Relaxed structures from a DFT study of the etch step (*Si)GeH2Cl → *SiCl + GeH2(g) (GeH2 leaving) on Si(111), with one H on each top Si atom

They can include metastable forms and reference structures, such as a clean host or a free molecule. Learned potentials proposed many of the starting structures, and made any amorphous part.

A slab (ClGeH19Si54), relaxed in r2SCAN+rVV10 with the first 27 atoms held:
75
Lattice="11.531 0 0 -5.7655 9.9861 0 0 0 25" pbc="T T F"
H 1.922 1.11 6
H 5.765 1.11 6
H 9.609 1.11 6
H 0 4.438 6
H 3.844 4.438 6
H 7.687 4.438 6
H -1.922 7.767 6
H 1.922 7.767 6
H 5.766 7.767 6
Si 1.922 1.11 7.496
Si 5.765 1.11 7.496
Si 9.609 1.11 7.496
Si 0 4.438 7.496
Si 3.844 4.438 7.496
Si 7.687 4.438 7.496
Si -1.922 7.767 7.496
Si 1.922 7.767 7.496
Si 5.766 7.767 7.496
Si 0 0 8.28
Si 3.844 0 8.28
Si 7.687 0 8.28
Si -1.922 3.329 8.28
Si 1.922 3.329 8.28
Si 5.766 3.329 8.28
Si -3.844 6.657 8.28
Si 0 6.657 8.28
Si 3.844 6.657 8.28
Si 0 -0.001 10.629
Si 7.688 0 10.628
Si -1.922 3.329 10.629
Si 1.922 3.328 10.628
Si 5.767 3.332 10.632
Si -0.001 6.658 10.628
Si 3.847 6.656 10.632
Si 7.684 6.655 10.632
Si -1.919 9.982 10.626
Si 0 2.218 11.413
Si 3.846 2.215 11.405
Si 7.688 2.218 11.415
Si -1.922 5.548 11.415
Si 1.921 5.548 11.411
Si 5.765 5.547 11.439
Si -3.841 8.876 11.412
Si 0.003 8.875 11.418
Si 3.844 8.876 11.415
Si -0.001 2.218 13.764
Si 3.847 2.213 13.753
Si 7.691 2.22 13.764
Si -1.922 5.549 13.765
Si 1.919 5.549 13.761
Si 5.776 5.554 13.803
Si -3.839 8.877 13.761
Si 0.002 8.874 13.77
Si 3.847 8.877 13.764
Si 1.924 1.11 14.522
Si 5.771 1.11 14.528
Si 9.61 1.108 14.529
Si -0.001 4.436 14.525
Si 3.84 4.432 14.519
Si 7.7 4.431 14.546
Si -1.92 7.767 14.531
Si 1.928 7.766 14.532
Si 5.77 7.783 14.542
H 1.926 1.117 16.018
H 5.77 1.113 16.023
H 9.611 1.109 16.024
H -0.003 4.432 16.021
H 7.727 4.414 16.038
H -1.923 7.766 16.026
H 1.932 7.759 16.028
H 5.776 7.831 16.032
Ge 3.702 4.273 16.9
H 3.923 2.851 17.413
H 2.399 4.83 17.471
Cl 5.277 5.453 17.825

A slab (ClGeH19Si54), relaxed in r2SCAN+rVV10 with the first 27 atoms held:
75
Lattice="11.531 0 0 -5.7655 9.9861 0 0 0 25" pbc="T T F"
H 1.922 1.11 6
H 5.765 1.11 6
H 9.609 1.11 6
H 0 4.438 6
H 3.844 4.438 6
H 7.687 4.438 6
H -1.922 7.767 6
H 1.922 7.767 6
H 5.766 7.767 6
Si 1.922 1.11 7.496
Si 5.765 1.11 7.496
Si 9.609 1.11 7.496
Si 0 4.438 7.496
Si 3.844 4.438 7.496
Si 7.687 4.438 7.496
Si -1.922 7.767 7.496
Si 1.922 7.767 7.496
Si 5.766 7.767 7.496
Si 0 0 8.28
Si 3.844 0 8.28
Si 7.687 0 8.28
Si -1.922 3.329 8.28
Si 1.922 3.329 8.28
Si 5.766 3.329 8.28
Si -3.844 6.657 8.28
Si 0 6.657 8.28
Si 3.844 6.657 8.28
Si 7.69 0 10.63
Si -1.92 3.327 10.629
Si 1.921 3.329 10.631
Si 5.768 3.332 10.629
Si -3.843 6.657 10.63
Si 0 6.655 10.628
Si 3.845 6.658 10.633
Si -1.921 9.984 10.623
Si 5.763 9.985 10.629
Si 0.001 2.219 11.417
Si 3.845 2.216 11.404
Si 7.689 2.219 11.418
Si -1.921 5.546 11.418
Si 1.923 5.549 11.423
Si 5.767 5.548 11.425
Si -3.842 8.877 11.408
Si 0.001 8.876 11.406
Si 3.845 8.877 11.424
Si 0.003 2.218 13.769
Si 3.846 2.211 13.753
Si 7.691 2.218 13.768
Si -1.919 5.548 13.769
Si 1.917 5.555 13.779
Si 5.774 5.557 13.783
Si -3.841 8.875 13.755
Si 0.003 8.874 13.753
Si 3.844 8.873 13.779
Si 1.926 1.104 14.525
Si 5.769 1.103 14.521
Si 9.613 1.108 14.534
Si -0.001 4.434 14.539
Si 3.845 4.433 14.508
Si 7.693 4.436 14.537
Si -1.919 7.77 14.526
Si 1.916 7.775 14.542
Si 5.775 7.778 14.542
H 1.934 1.096 16.021
H 5.762 1.092 16.016
H 9.614 1.114 16.029
H -0.005 4.437 16.034
H 7.702 4.432 16.033
H -1.915 7.777 16.021
H 1.88 7.791 16.032
H 5.813 7.804 16.032
Ge 3.836 4.232 16.878
H 5.08 3.538 17.431
H 2.58 3.558 17.427
Cl 3.855 6.216 17.771
